Relaxed point defects in LiGe3SbTe5 (R3m)

Each is one defect in a periodic cell, named by the atoms that it adds and removes. Nearby atoms may have rearranged, and its site needn't be the most stable one. Unless it was free, the lattice is the bulk crystal's, which may come from another functional.

One interstitial Te atom (Ge21Li7Sb7Te36, charge -4), loosely relaxed in r2SCAN+rVV10:
71
Lattice="-8.4429 -7.3117 0 2.1107 -10.9676 0 0 -2.4372 17.7205" pbc="T T T"
Li -0.111 -7.283 0.031
Li -1.895 -3.448 0.112
Li -1.884 -10.874 0.158
Li -4.212 -14.459 1.082
Te -6.578 -13.567 1.848
Te -6.293 -6.19 1.832
Te -1.874 -13.478 1.929
Te 0.03 -9.836 1.917
Te 0.046 -2.488 1.946
Te -2.006 -6.143 2.034
Te -4.059 -9.548 2.108
Ge -6.366 -15.78 3.467
Ge 0.057 -12.107 3.527
Ge -4.116 -4.828 3.452
Ge 0.04 -4.81 3.507
Ge -4.106 -11.955 3.576
Ge -6.206 -8.39 3.554
Ge -2.028 -8.404 3.619
Te -4.211 -14.663 5.313
Te -6.313 -18.315 5.399
Te -6.279 -10.982 5.358
Te -2.107 -11.047 5.36
Te -4.195 -7.318 5.409
Te 0.102 -7.34 5.426
Te -2.104 -3.694 5.382
Ge -4.235 -16.934 6.898
Ge -2.119 -13.414 6.917
Ge -2.017 -5.997 6.947
Ge -6.26 -13.29 6.951
Ge -4.183 -9.666 6.96
Ge 0.081 -9.639 7.004
Ge -0.029 -2.331 6.961
Te -6.372 -15.893 8.738
Te -0.008 -12.254 8.75
Te -2.149 -8.575 8.733
Te 0.056 -4.922 8.745
Te -4.243 -12.212 8.767
Te -6.316 -8.574 8.757
Te -4.191 -4.949 8.775
Ge -4.136 -14.604 10.287
Ge -6.35 -10.848 10.302
Ge -6.364 -18.19 10.36
Ge -2.124 -10.829 10.42
Ge -0.064 -7.195 10.446
Ge -2.2 -3.604 10.366
Ge -4.208 -7.431 10.506
Te -2.147 -13.431 11.897
Te -6.45 -13.396 12.047
Te -4.255 -17.111 12.086
Te -0.044 -9.827 12.131
Te -4.244 -9.836 12.236
Te -2.13 -6.146 12.153
Te -0.009 -2.445 12.212
Sb -6.136 -15.514 13.984
Sb -2.184 -8.592 14.04
Sb -2.297 -15.499 14.082
Sb -0.164 -12.147 14.087
Sb -0.039 -4.856 14.05
Sb -6.518 -8.417 14.179
Sb -4.219 -13.422 14.667
Te -6.648 -18.347 15.796
Te 0.12 -7.298 15.832
Te -0.141 -14.667 15.94
Te -6.552 -10.874 15.911
Te -2.052 -10.931 16.014
Te -3.569 -17.168 16.2
Te -3.48 -7.85 16.624
Te -4.404 -14.183 17.301
Li -6.282 -20.554 17.678
Li -6.833 -13.184 17.683
Li -4.518 -10.161 17.716

One interstitial Te atom (Ge21Li7Sb7Te36, charge +1, atomic moments summing to 0.6 μB), loosely relaxed in r2SCAN+rVV10:
71
Lattice="-8.4429 -7.3117 0 2.1107 -10.9676 0 0 -2.4372 17.7205" pbc="T T T"
Li -4.21 -14.649 0.026
Li -6.333 -11.001 0.018
Li 0.067 -7.692 0.024
Li -2.164 -10.979 0.065
Te -1.132 -5.426 1.038
Te -3.282 -6.82 1.902
Te -2.066 -13.489 1.994
Te -6.144 -13.436 1.991
Te -0.086 -9.791 1.957
Te -6.614 -6.066 2.013
Te 0.148 -2.32 2
Te -4.289 -10.043 2.053
Ge 0.198 -4.761 3.342
Ge -6.498 -15.867 3.509
Ge -0.018 -12.274 3.512
Ge -2.254 -8.858 3.529
Ge -6.365 -8.491 3.549
Ge -4.2 -12.327 3.577
Ge -4.511 -4.896 3.551
Te -2.14 -3.713 5.392
Te -6.335 -18.281 5.476
Te -4.296 -14.669 5.546
Te -6.317 -10.973 5.484
Te -2.083 -11.04 5.519
Te -4.237 -7.358 5.54
Te -0.097 -7.303 5.454
Ge -0.079 -2.493 6.902
Ge -4.28 -17.123 6.998
Ge -2.122 -13.516 6.951
Ge -6.456 -13.441 6.965
Ge -4.28 -9.81 7.006
Ge -0.06 -9.737 6.969
Ge -2.173 -6.154 6.953
Te -6.335 -15.818 8.935
Te -2.112 -15.828 8.943
Te -4.221 -12.188 8.937
Te -0.009 -12.184 8.918
Te -6.337 -8.531 8.92
Te -2.109 -8.515 8.927
Te -0.008 -4.854 8.925
Ge -6.395 -18.309 10.415
Ge -4.272 -14.642 10.436
Ge -6.374 -10.989 10.439
Ge -2.153 -10.988 10.414
Ge -4.288 -7.34 10.449
Ge -0.053 -7.304 10.417
Ge -2.181 -3.67 10.437
Te -4.169 -17.033 12.345
Te -6.299 -13.351 12.346
Te 0.033 -2.328 12.303
Te -2.09 -13.358 12.377
Te -4.206 -9.715 12.369
Te 0.027 -9.688 12.373
Te -2.112 -6.062 12.357
Sb -0.034 -4.828 14.105
Sb -6.32 -15.823 14.186
Sb -2.14 -15.827 14.161
Sb -4.261 -12.201 14.206
Sb -0.014 -12.141 14.155
Sb -6.359 -8.529 14.158
Sb -2.136 -8.531 14.184
Te 0.127 -7.134 15.858
Te -6.3 -18.179 16.088
Te -4.201 -14.553 16.097
Te 0.02 -14.515 16.07
Te -6.418 -10.947 16.077
Te -2.081 -10.935 16.074
Te -4.234 -7.234 16.079
Li -4.325 -9.767 17.203
Li -2.442 -5.765 17.62
Li 2.053 -13.38 17.699

One interstitial Te atom (Ge21Li7Sb7Te36, charge +3, atomic moments summing to 0.6 μB), loosely relaxed in r2SCAN+rVV10:
71
Lattice="-8.4429 -7.3117 0 2.1107 -10.9676 0 0 -2.4372 17.7205" pbc="T T T"
Li -4.212 -14.42 0.018
Li -6.369 -11.031 0.042
Li 0.004 -7.339 0.038
Li -2.169 -3.758 0.037
Li 1.787 -11.198 0.173
Li -3.932 -7.551 0.19
Te -6.36 -6.283 0.493
Te -2.065 -13.428 1.932
Te -6.313 -13.473 1.969
Te -4.253 -9.826 1.971
Te -0.02 -9.721 1.954
Te -2.113 -6.08 1.953
Te 0.047 -2.503 1.959
Te -6.363 -6.158 3.177
Ge -4.199 -12.329 3.516
Ge -0.01 -12.192 3.486
Ge -2.19 -8.596 3.521
Ge -0.007 -4.956 3.504
Ge -6.695 -15.732 3.624
Ge -6.364 -9.017 3.577
Ge -3.91 -4.73 3.613
Te -4.204 -14.584 5.539
Te -6.329 -11.018 5.51
Te -2.116 -10.964 5.451
Te -0.069 -7.287 5.528
Te -2.06 -3.618 5.517
Te -6.401 -18.29 5.587
Te -4.167 -7.301 5.557
Ge -4.274 -17.135 7.037
Ge -6.392 -13.564 7.041
Ge -2.159 -13.43 7.003
Ge -0.091 -9.854 7.034
Ge -4.224 -9.778 7.002
Ge -2.206 -6.082 7.079
Ge 0.008 -2.437 7.071
Te -6.321 -15.786 8.926
Te -2.108 -15.789 8.921
Te 0.006 -12.151 8.927
Te -4.208 -12.138 8.915
Te -6.328 -8.475 8.902
Te -2.124 -8.475 8.924
Te 0.042 -4.851 8.908
Ge -6.363 -10.999 10.432
Ge -4.251 -7.316 10.437
Ge -6.387 -18.343 10.453
Ge -4.289 -14.605 10.483
Ge -2.16 -11.01 10.48
Ge -0.054 -7.347 10.458
Ge -2.184 -3.692 10.463
Te -2.044 -13.342 12.246
Te -4.218 -17.004 12.342
Te -6.313 -13.287 12.265
Te -4.192 -9.663 12.312
Te 0.008 -9.687 12.301
Te -2.115 -6.044 12.312
Te 0.026 -2.364 12.332
Sb -6.391 -15.83 14.123
Sb -4.24 -12.17 14.113
Sb -0.013 -12.184 14.149
Sb -6.353 -8.53 14.117
Sb -2.138 -15.86 14.154
Sb -2.127 -8.518 14.173
Sb -0.027 -4.9 14.17
Te -6.379 -18.091 15.936
Te -6.298 -11.028 15.917
Te -4.232 -14.517 15.986
Te 0.012 -14.549 16.027
Te -2.1 -10.898 16.035
Te -4.149 -7.164 15.957
Te -0.012 -7.219 16.054
Li -2.128 -13.447 17.672

Li in place of one Ge atom (Ge20Li8Sb7Te35, charge -1), relaxed in r2SCAN+rVV10:
70
Lattice="-8.4429 -7.3117 0 2.1107 -10.9676 0 0 -2.4372 17.7205" pbc="T T T"
Li -2.112 -3.651 0.047
Li -6.328 -18.231 0.076
Li -4.26 -14.632 0.081
Li -6.34 -11.073 0.105
Li -2.077 -10.961 0.071
Li -4.31 -7.263 0.112
Li 0.023 -7.324 0.082
Te -0.091 -9.838 1.819
Te -2.12 -13.453 1.902
Te -6.321 -13.344 1.875
Te -4.186 -9.757 1.907
Te -6.266 -6.148 1.874
Te -2.075 -6.108 1.897
Te 0.005 -2.432 1.886
Li -6.372 -15.848 3.178
Ge -4.245 -12.186 3.372
Ge -0.018 -12.161 3.36
Ge -2.081 -8.573 3.367
Ge -6.305 -8.501 3.369
Ge -4.228 -4.909 3.375
Ge 0.05 -4.855 3.358
Te -6.341 -18.264 5.384
Te -4.225 -14.648 5.396
Te -6.336 -10.988 5.413
Te -2.111 -10.976 5.405
Te -4.221 -7.332 5.409
Te 0.042 -7.334 5.401
Te -2.112 -3.671 5.403
Ge -4.234 -17.065 6.884
Ge -6.346 -13.426 6.899
Ge -2.141 -13.435 6.884
Ge -4.244 -9.767 6.876
Ge -0.014 -9.759 6.883
Ge -2.091 -6.1 6.868
Ge -0.038 -2.415 6.866
Te -6.33 -15.84 8.933
Te -2.119 -15.842 8.921
Te -4.22 -12.18 8.932
Te 0.003 -12.187 8.931
Te -6.336 -8.533 8.933
Te -2.112 -8.534 8.928
Te -0.004 -4.887 8.921
Ge -6.373 -18.294 10.438
Ge -4.262 -14.626 10.436
Ge -6.379 -10.974 10.433
Ge -2.152 -10.965 10.442
Ge -4.261 -7.323 10.43
Ge -0.045 -7.317 10.442
Ge -2.158 -3.673 10.426
Te -4.193 -17.041 12.418
Te -6.311 -13.388 12.407
Te -2.083 -13.381 12.413
Te -4.205 -9.729 12.411
Te 0.022 -9.725 12.417
Te -2.093 -6.075 12.398
Te 0.025 -2.412 12.416
Sb -6.346 -15.84 14.227
Sb -2.126 -15.842 14.229
Sb -4.237 -12.188 14.232
Sb -0.026 -12.178 14.233
Sb -6.359 -8.549 14.236
Sb -2.132 -8.536 14.236
Sb -0.022 -4.878 14.227
Te -6.316 -18.231 16.133
Te -4.188 -14.566 16.131
Te 0.024 -14.584 16.122
Te -6.329 -10.948 16.122
Te -2.121 -10.904 16.128
Te -4.207 -7.257 16.128
Te 0 -7.266 16.117

Li in place of one Sb atom (Ge21Li8Sb6Te35, charge -2), loosely relaxed in r2SCAN+rVV10:
70
Lattice="-8.4429 -7.3117 0 2.1107 -10.9676 0 0 -2.4372 17.7205" pbc="T T T"
Li -4.212 -7.321 0.008
Te -6.307 -13.434 1.859
Te -2.08 -13.437 1.878
Te -4.19 -9.773 1.896
Te 0.014 -9.785 1.878
Te -6.309 -6.128 1.874
Te -2.089 -6.112 1.883
Te 0.033 -2.454 1.882
Ge -6.329 -15.86 3.383
Ge -4.185 -12.217 3.398
Ge 0.014 -12.208 3.395
Ge -6.317 -8.533 3.408
Ge -2.08 -8.529 3.409
Ge -4.207 -4.885 3.393
Ge 0.02 -4.853 3.387
Te -6.333 -18.303 5.406
Te -4.226 -14.648 5.403
Te -6.33 -10.989 5.404
Te -2.121 -10.995 5.397
Te -4.218 -7.335 5.411
Te 0.008 -7.335 5.408
Te -2.105 -3.683 5.399
Ge -4.249 -17.13 6.932
Ge -6.315 -13.418 6.94
Ge -2.154 -13.444 6.905
Ge -4.235 -9.772 6.91
Ge -0.052 -9.751 6.93
Ge -2.112 -6.122 6.923
Ge -0.014 -2.456 6.912
Te -6.339 -15.842 8.905
Te -2.108 -15.839 8.913
Te -4.223 -12.202 8.909
Te 0.012 -12.189 8.914
Te -6.345 -8.533 8.925
Te -2.112 -8.537 8.907
Te -0.001 -4.897 8.913
Ge -6.359 -18.305 10.425
Ge -4.26 -14.622 10.445
Ge -0.073 -7.357 10.424
Ge -2.157 -3.675 10.432
Ge -6.344 -11.085 10.533
Ge -2.072 -10.925 10.517
Ge -4.379 -7.29 10.546
Te -4.21 -9.718 12.347
Te -4.257 -17.012 12.401
Te -6.312 -13.443 12.405
Te -2.097 -13.397 12.368
Te 0.046 -9.707 12.406
Te -2.085 -6.07 12.375
Te 0.015 -2.41 12.378
Sb -2.173 -15.851 14.196
Sb -4.286 -12.228 14.169
Sb 0.01 -12.146 14.192
Sb -2.072 -8.571 14.169
Sb -6.375 -8.485 14.202
Sb -0.014 -4.916 14.229
Li -6.353 -15.839 14.363
Te -6.323 -18.214 16.01
Te -4.226 -14.579 16.045
Te 0.033 -7.289 16.028
Te -0.002 -14.596 16.105
Te -6.314 -10.945 16.11
Te -2.062 -10.899 16.11
Te -4.226 -7.266 16.11
Li -6.348 -20.529 17.6
Li -1.963 -6.153 17.612
Li -4.231 -17.057 17.684
Li -2.223 -13.454 17.651
Li -6.331 -13.42 17.705
Li 0.023 -9.753 17.714

Li in place of one Te atom (Ge21Li8Sb7Te34, charge +1), loosely relaxed in r2SCAN+rVV10:
70
Lattice="-8.4429 -7.3117 0 2.1107 -10.9676 0 0 -2.4372 17.7205" pbc="T T T"
Li -4.21 -14.692 0.047
Li -2.021 -10.929 0.038
Li -4.139 -7.268 0.038
Li -2.161 -3.59 0.045
Li -6.32 -10.977 0.052
Li 2.078 -10.961 0.057
Li -0.011 -7.376 0.054
Te -6.314 -13.422 1.894
Te -2.088 -13.425 1.897
Te -4.188 -9.754 1.889
Te 0.035 -9.777 1.908
Te -6.302 -6.119 1.873
Te -2.078 -6.106 1.886
Te 0.019 -2.448 1.892
Ge -6.305 -15.848 3.393
Ge -4.203 -12.169 3.377
Ge 0.012 -12.203 3.409
Ge -6.31 -8.535 3.382
Ge -2.094 -8.512 3.388
Ge -4.215 -4.881 3.39
Ge 0.022 -4.871 3.374
Te -6.337 -18.294 5.4
Te -4.209 -14.624 5.392
Te -6.339 -10.991 5.411
Te -2.115 -10.981 5.402
Te -4.221 -7.332 5.408
Te 0.018 -7.331 5.405
Te -2.12 -3.671 5.418
Ge -4.249 -17.038 6.838
Ge -6.344 -13.428 6.899
Ge -2.127 -13.389 6.903
Ge -4.264 -9.796 6.878
Ge 0.004 -9.781 6.88
Ge -2.096 -6.127 6.868
Ge -0.044 -2.48 6.913
Te -6.33 -15.886 8.893
Te -4.188 -12.175 8.901
Te 0.001 -12.186 8.939
Te -0.047 -4.835 8.897
Te -2.161 -15.85 8.972
Te -6.324 -8.571 8.981
Te -2.072 -8.487 8.968
Ge -4.225 -14.656 10.345
Ge -6.4 -10.894 10.395
Ge -0.057 -7.377 10.395
Ge -6.403 -18.302 10.484
Ge -2.124 -11.007 10.479
Ge -2.161 -3.655 10.478
Ge -4.25 -7.335 10.583
Li -6.353 -13.396 11.953
Te -4.221 -17.027 12.425
Te -2.154 -13.361 12.419
Te -4.206 -9.78 12.42
Te 0.038 -9.699 12.415
Te -2.049 -6.064 12.439
Te 0.034 -2.453 12.412
Sb -6.33 -8.524 14.149
Sb -2.076 -15.869 14.178
Sb -4.496 -12.363 14.195
Sb -0.078 -12.201 14.18
Sb -2.138 -8.58 14.213
Sb -6.303 -15.755 14.349
Sb 0.199 -4.943 14.269
Te -6.329 -18.148 16.035
Te 0.042 -14.569 16.063
Te -6.294 -10.929 16.131
Te -2.064 -10.914 16.123
Te -4.193 -7.253 16.103
Te -4.212 -14.566 16.153
Te 0.01 -7.249 16.151

Li in place of one Te atom (Ge21Li8Sb7Te34, charge +3), loosely relaxed in r2SCAN+rVV10:
70
Lattice="-8.4429 -7.3117 0 2.1107 -10.9676 0 0 -2.4372 17.7205" pbc="T T T"
Te -2.114 -13.407 1.859
Te -4.159 -9.764 1.864
Te 0.019 -9.772 1.854
Te -6.344 -6.165 1.857
Te -2.113 -6.073 1.865
Te 0.017 -2.464 1.857
Ge -6.329 -16.215 3.386
Ge 0.005 -12.207 3.366
Ge -3.912 -12.003 3.439
Ge -6.269 -8.609 3.383
Ge -2.043 -8.443 3.4
Ge -4.29 -4.891 3.385
Ge -0.259 -4.699 3.431
Li -6.3 -13.466 4.014
Te -6.323 -18.208 5.309
Te -2.153 -11.032 5.327
Te -2.054 -3.704 5.313
Te -6.325 -10.946 5.423
Te -4.24 -7.331 5.369
Te -0.025 -7.346 5.445
Te -4.163 -14.654 5.461
Ge -4.19 -17.052 6.931
Ge -4.267 -9.727 6.905
Ge -2.167 -6.154 6.89
Ge -0.003 -2.575 6.943
Ge -6.317 -13.421 7.026
Ge -2.235 -13.34 7.01
Ge 0.122 -9.671 6.962
Te -6.349 -15.849 8.865
Te -4.213 -12.192 8.882
Te 0.017 -12.2 8.876
Te -6.328 -8.541 8.88
Te -2.103 -8.532 8.877
Te -4.208 -4.88 8.879
Te -0.014 -4.837 8.866
Ge -6.359 -18.329 10.409
Ge -4.21 -14.599 10.435
Ge -2.1 -10.956 10.412
Ge -6.431 -10.938 10.431
Ge -0.058 -7.375 10.423
Ge -4.26 -7.298 10.42
Ge -2.151 -3.645 10.424
Te -4.2 -17.036 12.323
Te -6.32 -13.397 12.318
Te -2.106 -13.389 12.32
Te -4.204 -9.738 12.337
Te 0.02 -9.728 12.303
Te -2.1 -6.069 12.328
Te 0.019 -2.412 12.334
Sb -2.136 -15.858 14.146
Sb -4.28 -12.207 14.131
Sb -2.105 -8.554 14.113
Sb -6.333 -8.489 14.146
Sb -6.354 -15.826 14.182
Sb -0.024 -12.188 14.189
Sb -0.018 -4.878 14.168
Te 0.013 -14.573 16.035
Te -6.337 -10.898 16.025
Te -2.144 -10.938 16.019
Te -4.163 -7.282 16.036
Te -6.342 -18.195 16.086
Te -4.254 -14.609 16.072
Te 0.036 -7.28 16.073
Li -4.078 -17.158 17.603
Li -6.313 -13.218 17.604
Li -0.159 -9.828 17.602
Li -2.128 -13.456 17.674
Li 2.076 -13.355 17.661
Li -4.222 -9.741 17.68
Li -2.076 -6.06 17.696

Li in place of one Te atom (Ge21Li8Sb7Te34, charge -1), loosely relaxed in r2SCAN+rVV10:
70
Lattice="-8.4429 -7.3117 0 2.1107 -10.9676 0 0 -2.4372 17.7205" pbc="T T T"
Li -6.458 -10.994 0.017
Li -4.251 -14.758 0.12
Li 1.982 -11.062 0.108
Li 0.102 -7.335 0.139
Li -4.153 -7.196 0.111
Li -2.186 -3.556 0.117
Te -6.384 -13.399 1.904
Te -2.163 -13.416 1.921
Te -4.237 -9.768 1.886
Te -0.028 -9.772 1.941
Te -2.102 -6.086 1.907
Te -0.035 -2.475 1.891
Te -6.326 -6.102 1.963
Ge -6.367 -15.859 3.431
Ge -4.253 -12.159 3.407
Ge -0.058 -12.215 3.439
Ge -6.336 -8.572 3.41
Ge -2.15 -8.546 3.418
Ge -4.231 -4.874 3.48
Ge -0.037 -4.893 3.477
Te -6.385 -18.296 5.403
Te -4.28 -14.625 5.438
Te -6.381 -10.985 5.448
Te -2.162 -10.991 5.405
Te -4.292 -7.314 5.406
Te -0.061 -7.321 5.409
Te -2.153 -3.658 5.423
Ge -2.193 -6.122 6.845
Ge -4.315 -17.044 6.875
Ge -0.06 -9.826 6.902
Ge -6.422 -13.466 6.989
Ge -2.186 -13.419 7.002
Ge -4.316 -9.83 6.966
Ge -0.03 -2.462 6.983
Te -4.23 -12.141 8.797
Te -6.398 -15.874 8.92
Te -0.056 -12.171 8.913
Te -2.116 -8.454 8.927
Te -0.146 -4.842 8.93
Te -2.253 -15.817 8.988
Te -6.431 -8.647 8.979
Ge -2.136 -10.921 10.326
Ge -4.395 -14.874 10.453
Ge -6.675 -10.924 10.474
Ge -0.083 -7.34 10.488
Ge -6.381 -18.45 10.625
Ge -2.331 -3.635 10.567
Ge -4.204 -7.305 10.661
Li -4.478 -12.327 11.504
Te -4.267 -17.044 12.309
Te -2.213 -6.049 12.318
Te -0.029 -9.717 12.385
Te -0.015 -2.456 12.408
Te -2.089 -13.326 12.485
Te -4.248 -9.705 12.46
Sb -6.989 -13.198 13.178
Sb -6.401 -15.851 14.168
Sb -2.093 -15.819 14.234
Sb -2.148 -8.492 14.172
Sb -6.437 -8.6 14.301
Sb -0.068 -12.174 14.403
Sb -4.542 -12.273 14.543
Te 0.106 -6.747 15.598
Te -0.068 -14.604 16.029
Te -4.153 -7.194 16.122
Te -4.278 -14.611 16.227
Te -1.911 -10.729 16.237
Te -6.302 -18.468 16.289
Te -6.167 -10.749 16.333
Li -2.017 -13.444 17.637

Li in place of one Te atom (Ge21Li8Sb7Te34, charge -3), relaxed in r2SCAN+rVV10:
70
Lattice="-8.4429 -7.3117 0 2.1107 -10.9676 0 0 -2.4372 17.7205" pbc="T T T"
Li -4.213 -14.765 0.109
Li -6.303 -11.056 0.131
Li -2.1 -11.045 0.115
Li -4.238 -7.366 0.117
Li 0.034 -7.345 0.125
Li -2.107 -3.758 0.119
Li -0.05 -0.087 0.113
Te -6.337 -13.477 1.882
Te -2.093 -13.472 1.891
Te -4.224 -9.817 1.921
Te -0.013 -9.821 1.888
Te -6.337 -6.171 1.905
Te -2.105 -6.186 1.9
Te 0.006 -2.525 1.892
Ge -6.279 -15.882 3.447
Ge -0.065 -12.224 3.425
Ge -4.261 -5.027 3.432
Ge 0.044 -4.966 3.423
Ge -4.107 -12.212 3.519
Ge -6.336 -8.736 3.504
Ge -2.102 -8.606 3.489
Te -6.356 -18.314 5.367
Te -4.249 -14.707 5.371
Te -6.351 -11.033 5.389
Te -2.118 -11.033 5.389
Te -0.015 -7.404 5.41
Te -4.254 -7.333 5.373
Te -2.098 -3.708 5.4
Ge -4.407 -17.05 6.934
Ge -2.162 -6.194 6.859
Ge 0.01 -2.56 6.882
Ge -6.311 -13.855 7.04
Ge -2 -13.354 6.993
Ge -4.362 -9.848 6.966
Ge 0.292 -9.757 7.126
Ge -6.362 -15.9 8.725
Te -4.187 -12.141 8.804
Te -0.061 -12.244 8.893
Te -2.095 -8.609 8.851
Te -6.339 -8.496 8.893
Te -4.262 -4.966 8.894
Te -0.109 -4.795 8.863
Li -6.352 -13.349 9.767
Ge -4.453 -15.144 10.253
Ge 0.086 -7.731 10.265
Ge -2.159 -11.12 10.382
Ge -6.416 -10.714 10.447
Ge -4.22 -7.425 10.374
Ge -2.174 -3.679 10.41
Te -4.211 -17.149 12.363
Te -2.134 -13.432 12.405
Te -4.22 -9.805 12.368
Te 0.059 -9.82 12.367
Te -2.058 -6.149 12.367
Te -0.006 -2.461 12.396
Te -6.31 -13.454 12.504
Sb -2.12 -15.968 14.165
Sb -2.034 -8.597 14.178
Sb -0.031 -4.9 14.192
Sb -6.329 -15.941 14.254
Sb -4.234 -12.263 14.262
Sb -0.093 -12.287 14.264
Sb -6.339 -8.623 14.256
Te -6.296 -18.315 16.146
Te -4.218 -14.632 16.129
Te -0.005 -7.378 16.107
Te -4.221 -7.321 16.124
Te -0.016 -14.623 16.172
Te -6.346 -10.983 16.163
Te -2.104 -10.964 16.163

Ge in place of one Li atom (Ge22Li6Sb7Te35, charge +1), loosely relaxed in r2SCAN+rVV10:
70
Lattice="-8.4429 -7.3117 0 2.1107 -10.9676 0 0 -2.4372 17.7205" pbc="T T T"
Li -4.202 -14.612 0.035
Li -6.334 -10.999 0.035
Li -2.149 -10.943 0.041
Li -4.207 -7.298 0.036
Li -0.034 -7.292 0.052
Li -2.144 -3.658 0.053
Te -6.306 -13.423 1.9
Te -2.084 -13.421 1.908
Te -4.198 -9.763 1.909
Te 0.009 -9.767 1.883
Te -6.276 -6.089 1.893
Te -2.097 -6.112 1.909
Te 0.031 -2.468 1.895
Ge -6.328 -15.857 3.366
Ge -4.216 -12.178 3.398
Ge 0.019 -12.19 3.385
Ge -6.333 -8.525 3.377
Ge -2.172 -8.501 3.434
Ge -4.239 -4.854 3.403
Ge 0.008 -4.937 3.394
Te -6.333 -18.293 5.41
Te -4.226 -14.64 5.403
Te -6.334 -10.974 5.413
Te -2.109 -10.989 5.404
Te -4.205 -7.329 5.407
Te 0.013 -7.309 5.395
Te -2.113 -3.667 5.404
Ge -4.261 -17.051 6.89
Ge -6.37 -13.409 6.896
Ge -2.147 -13.433 6.873
Ge -4.253 -9.778 6.896
Ge -0.022 -9.779 6.863
Ge -2.129 -6.095 6.886
Ge -0.042 -2.463 6.889
Te -6.319 -15.848 8.931
Te -4.219 -12.179 8.926
Te -0.011 -12.173 8.923
Te -6.32 -8.541 8.921
Te -2.106 -8.522 8.937
Te -4.206 -4.879 8.934
Te 0.009 -4.87 8.921
Ge -6.402 -18.316 10.403
Ge -4.265 -14.634 10.422
Ge -2.173 -10.963 10.429
Ge -6.379 -10.948 10.417
Ge -4.249 -7.338 10.423
Ge -0.051 -7.324 10.432
Ge -2.146 -3.663 10.429
Te -4.196 -17.035 12.435
Te -6.311 -13.406 12.422
Te -2.074 -13.388 12.405
Te -4.208 -9.73 12.418
Te 0.032 -9.726 12.409
Te -2.079 -6.068 12.411
Te 0.034 -2.423 12.409
Sb -2.182 -15.896 14.172
Sb -6.386 -15.786 14.208
Sb -4.196 -12.202 14.203
Sb -0.016 -12.158 14.202
Sb -6.345 -8.547 14.231
Sb -2.141 -8.539 14.224
Sb -0.023 -4.889 14.215
Te -4.207 -14.581 16.122
Te -2.109 -10.922 16.114
Te -4.205 -7.262 16.11
Te 0.005 -7.264 16.118
Te -6.323 -18.261 16.189
Te 0.015 -14.57 16.181
Te -6.315 -10.919 16.176
Ge 2.051 -13.415 17.692

Ge in place of one Sb atom (Ge22Li7Sb6Te35, charge -1), loosely relaxed in r2SCAN+rVV10:
70
Lattice="-8.4429 -7.3117 0 2.1107 -10.9676 0 0 -2.4372 17.7205" pbc="T T T"
Li -4.221 -14.619 0.003
Li -6.331 -10.955 0.004
Li -4.219 -7.298 0.011
Li 0.008 -7.299 0.008
Te -6.308 -13.43 1.88
Te -2.083 -13.433 1.882
Te -4.19 -9.776 1.887
Te 0.02 -9.776 1.884
Te -6.311 -6.12 1.88
Te -2.085 -6.115 1.885
Te 0.027 -2.46 1.883
Ge -6.324 -15.85 3.389
Ge -4.193 -12.197 3.39
Ge 0.015 -12.19 3.391
Ge -6.314 -8.535 3.392
Ge -2.087 -8.531 3.398
Ge -4.203 -4.877 3.391
Ge 0.018 -4.864 3.392
Te -6.333 -18.301 5.408
Te -4.221 -14.647 5.405
Te -6.331 -10.987 5.405
Te -2.112 -10.988 5.404
Te -4.222 -7.33 5.407
Te 0.006 -7.33 5.408
Te -2.113 -3.679 5.402
Ge -4.243 -17.089 6.915
Ge -6.34 -13.42 6.912
Ge -2.137 -13.426 6.905
Ge -4.239 -9.766 6.909
Ge -0.025 -9.762 6.912
Ge -2.127 -6.111 6.907
Ge -0.018 -2.457 6.905
Te -6.332 -15.843 8.92
Te -2.111 -15.84 8.92
Te -4.214 -12.187 8.932
Te 0.007 -12.189 8.921
Te -6.335 -8.541 8.931
Te -2.117 -8.53 8.927
Te 0.001 -4.885 8.925
Ge -6.371 -18.3 10.441
Ge -4.262 -14.624 10.449
Ge -0.057 -7.333 10.44
Ge -2.158 -3.668 10.434
Ge -6.366 -11.019 10.487
Ge -2.129 -10.948 10.477
Ge -4.31 -7.311 10.489
Te -4.239 -17.019 12.418
Te -6.31 -13.428 12.417
Te -2.089 -13.391 12.391
Te -4.199 -9.727 12.38
Te 0.068 -9.716 12.425
Te -2.083 -6.075 12.391
Te 0.02 -2.416 12.392
Ge -6.36 -15.848 14.234
Sb -2.163 -15.845 14.209
Sb -4.27 -12.22 14.196
Sb -0.001 -12.158 14.213
Sb -6.365 -8.498 14.203
Sb -2.088 -8.548 14.192
Sb -0.008 -4.901 14.213
Te -6.318 -18.176 16.048
Te -4.251 -14.599 16.068
Te 0.018 -14.579 16.12
Te -6.315 -10.924 16.116
Te -2.084 -10.915 16.122
Te -4.207 -7.26 16.114
Te 0.064 -7.296 16.052
Li -6.337 -20.623 17.679
Li -2.162 -13.435 17.681
Li -2.036 -6.109 17.682
